Relaxed structures: AlP0.75Sb0.25/In0.125Ga0.875P on AlAs0.0625P0.9375(001)

Each layer is strained to the substrate's lattice, and an alloy is one quasirandom cell.

Bulk AlP0.75Sb0.25, strained in its (001) plane (16 Al, 12 P and 4 Sb atoms), relaxed in r2SCAN+rVV10:
32
Lattice="7.7442 0 0 0 7.7442 0 0 0 11.5528" pbc="T T T"
Al 0.151 3.856 0.606
Al 3.708 3.874 0.634
Al 0.032 0.023 0.731
Al 3.841 0.002 0.757
P 1.919 0.025 2.131
P 5.831 0.042 2.122
P 1.912 3.84 2.131
Sb 5.819 3.852 2.128
Al 1.827 5.807 3.419
Al 1.926 1.926 3.545
Al 5.972 5.96 3.597
Al 5.81 1.809 3.719
P 0.066 1.915 5.012
P 3.8 1.91 5.006
P 0.097 5.828 5.011
Sb 3.832 5.818 5.021
Al 0.162 0.002 6.403
Al 0.137 3.868 6.38
Al 3.705 0.139 6.536
Al 3.727 3.719 6.511
P 1.896 0.019 7.986
Sb 5.837 0.015 7.971
P 1.898 3.85 7.979
Sb 5.836 3.854 7.976
Al 1.91 1.916 9.378
Al 1.931 5.827 9.354
Al 5.8 5.808 9.646
Al 5.821 1.934 9.674
P 0.081 1.907 10.869
P 3.786 1.908 10.87
P 0.077 5.839 10.87
P 3.784 5.838 10.872

A superlattice of the two layers (24 Al, 20 Ga, 4 In, 42 P and 6 Sb atoms), relaxed in r2SCAN:
96
Lattice="7.7442 0 0 0 7.7442 0 0 0 33.8509" pbc="T T T"
Al 0.135 3.861 0.628
Al 3.724 3.893 0.733
Al 0.015 0.015 0.754
Al 3.864 7.725 0.82
P 1.91 0.006 2.154
P 5.843 0.042 2.178
Sb 5.841 3.847 2.195
P 1.889 3.856 2.169
Al 1.82 5.809 3.466
Al 1.919 1.922 3.56
Al 5.987 5.961 3.644
Al 5.814 1.803 3.772
P 0.073 1.912 5.047
P 3.79 1.907 5.031
Sb 3.838 5.815 5.049
P 0.101 5.828 5.06
Al 0.161 0.003 6.435
Al 0.135 3.864 6.413
Al 3.726 3.716 6.537
Al 3.703 0.135 6.56
P 1.894 0.017 8.005
Sb 5.835 0.014 7.995
P 1.898 3.851 8.001
Sb 5.833 3.853 8.006
Al 1.907 1.914 9.388
Al 1.925 5.829 9.369
Al 5.824 1.929 9.695
Al 5.802 5.811 9.673
P 0.088 1.906 10.885
P 3.779 1.898 10.868
P 0.082 5.838 10.896
P 3.773 5.848 10.877
Al 0.156 3.849 12.18
Al 3.69 3.869 12.158
Al 0.042 0.029 12.305
Al 3.826 0.007 12.322
Sb 5.786 3.847 13.64
P 1.919 0.037 13.728
P 5.823 0.052 13.663
P 1.931 3.823 13.691
Al 1.829 5.787 14.97
Al 5.94 5.949 15.098
Al 5.78 1.825 15.246
Al 1.953 1.942 15.158
P 0.018 2.006 16.51
P 0.055 5.735 16.476
P 3.845 1.902 16.632
Sb 3.836 5.834 16.568
Ga 0.019 3.881 17.941
In 0.055 7.73 17.989
Ga 3.811 0.094 18.134
Ga 3.86 3.769 18.07
P 5.842 3.938 19.325
P 1.911 3.848 19.418
P 5.746 7.668 19.417
P 1.988 0.029 19.572
In 5.838 1.953 20.846
Ga 1.95 5.778 20.822
Ga 5.797 5.785 20.794
Ga 1.918 1.971 20.877
P 3.88 5.789 22.184
P 7.741 5.801 22.175
P 0.092 1.943 22.322
P 3.792 1.951 22.274
Ga 0.018 3.903 23.598
Ga 3.863 3.89 23.571
Ga 0.02 7.714 23.593
Ga 3.86 7.725 23.569
P 1.96 3.893 24.933
P 5.793 3.879 24.906
P 5.806 7.74 24.93
P 1.947 7.728 24.956
Ga 1.958 1.955 26.282
Ga 5.793 1.958 26.273
Ga 1.959 5.795 26.288
Ga 5.791 5.79 26.276
P 0 2.036 27.593
P 0.009 5.72 27.573
P 3.879 1.941 27.676
P 3.867 5.806 27.653
Ga 0.023 3.894 29.033
Ga 3.86 3.893 29.032
In 0.002 7.738 29.029
Ga 3.869 7.726 29.017
P 1.948 3.879 30.439
P 5.809 3.968 30.355
P 5.704 7.651 30.447
P 2.039 -0.001 30.467
Ga 1.979 1.921 31.799
In 5.774 1.964 31.848
Ga 1.96 5.828 31.815
Ga 5.786 5.786 31.847
P 0.121 1.906 33.21
P 0.017 5.837 33.18
P 3.855 5.816 33.235
P 3.758 1.926 33.325
